Relaxed structures: LaOCl on MoTeSe

In the stack, the two sheets are strained by up to about 3% to share a cell.

The stack (Cl22La22Mo18O22Se18Te18), relaxed in r2SCAN+rVV10:
120
Lattice="8.9872 0 0 3.7253 19.8954 0 0 0 26.2356" pbc="T T F"
Te 7.058 0.367 6.987
Te 1.273 1.473 6.984
Te 4.476 2.579 6.982
Te 7.681 3.685 6.982
Te 1.897 4.792 6.984
Te 5.1 5.898 6.986
Te 8.303 7.003 6.989
Te 2.518 8.107 6.992
Te 5.721 9.209 6.993
Te 8.924 10.31 6.989
Te 3.139 11.415 6.984
Te 6.34 12.524 6.979
Te 9.541 13.634 6.976
Te 3.758 14.742 6.979
Te 6.962 15.848 6.985
Te 10.166 16.951 6.991
Te 4.382 18.052 6.993
Te 7.583 19.156 6.991
Mo 3.823 4.42 8.85
Mo 8.267 12.155 8.843
Mo 2.483 13.26 8.838
Mo 5.685 14.369 8.843
Mo 8.982 -0.001 8.855
Mo 3.197 1.105 8.851
Mo 6.4 2.214 8.85
Mo 9.604 3.319 8.85
Mo 7.028 5.523 8.851
Mo 1.242 6.63 8.856
Mo 4.442 7.736 8.861
Mo 7.644 8.842 8.864
Mo 10.848 9.949 8.862
Mo 5.063 11.054 8.855
Mo 8.886 15.475 8.852
Mo 12.089 16.578 8.86
Mo 6.306 17.684 8.864
Mo 9.507 18.79 8.861
Se 9.547 13.629 10.447
Se 7.056 0.38 10.47
Se 1.266 1.48 10.464
Se 4.469 2.578 10.469
Se 7.679 3.683 10.475
Se 1.903 4.788 10.474
Se 5.107 5.889 10.471
Se 8.305 6.994 10.475
Se 2.515 8.105 10.482
Se 5.715 9.215 10.485
Se 8.92 10.322 10.484
Se 3.141 11.431 10.476
Se 6.348 12.535 10.459
Se 3.757 14.725 10.458
Se 6.959 15.833 10.477
Se 10.164 16.945 10.486
Se 4.381 18.056 10.486
Se 7.582 19.167 10.481
Cl 2.13 1.068 13.882
Cl 5.735 2.887 13.87
Cl 9.32 4.692 13.864
Cl 3.933 6.505 13.87
Cl 7.553 8.316 13.866
Cl 2.17 10.114 13.865
Cl 5.765 11.916 13.886
Cl 9.382 13.735 13.903
Cl 4.012 15.559 13.886
Cl 7.614 17.356 13.867
Cl 11.225 19.147 13.874
La 4.803 0.169 15.288
La 8.409 1.979 15.289
La 3.031 3.788 15.288
La 6.639 5.597 15.287
La 10.245 7.405 15.286
La 4.863 9.213 15.286
La 8.47 11.02 15.288
La 3.089 12.828 15.291
La 6.695 14.642 15.29
La 10.303 16.451 15.288
La 4.922 18.256 15.286
O 0.31 0.17 16.533
O 6.607 1.075 16.533
O 3.917 1.98 16.534
O 1.226 2.884 16.532
O 7.523 3.789 16.533
O 4.833 4.692 16.531
O 2.143 5.595 16.533
O 8.441 6.5 16.531
O 5.75 7.404 16.533
O 3.06 8.309 16.534
O 9.356 9.213 16.535
O 6.667 10.117 16.534
O 3.975 11.021 16.535
O 10.272 11.924 16.534
O 7.581 12.83 16.534
O 4.891 13.736 16.531
O 11.19 14.639 16.534
O 8.499 15.545 16.534
O 5.811 16.448 16.533
O 12.106 17.353 16.536
O 9.416 18.257 16.534
O 6.726 19.16 16.535
La 2.113 1.074 17.773
La 5.718 2.885 17.773
La 9.326 4.692 17.773
La 3.947 6.501 17.773
La 7.553 8.309 17.773
La 2.172 10.117 17.775
La 5.78 11.925 17.774
La 9.386 13.735 17.772
La 4.007 15.545 17.774
La 7.613 17.352 17.775
La 11.22 19.161 17.774
Cl 4.804 0.172 19.213
Cl 8.411 1.978 19.212
Cl 3.035 3.786 19.21
Cl 6.637 5.596 19.212
Cl 10.243 7.402 19.212
Cl 4.862 9.212 19.213
Cl 8.47 11.022 19.213
Cl 3.089 12.831 19.213
Cl 6.694 14.64 19.212
Cl 10.303 16.449 19.211
Cl 4.922 18.256 19.212
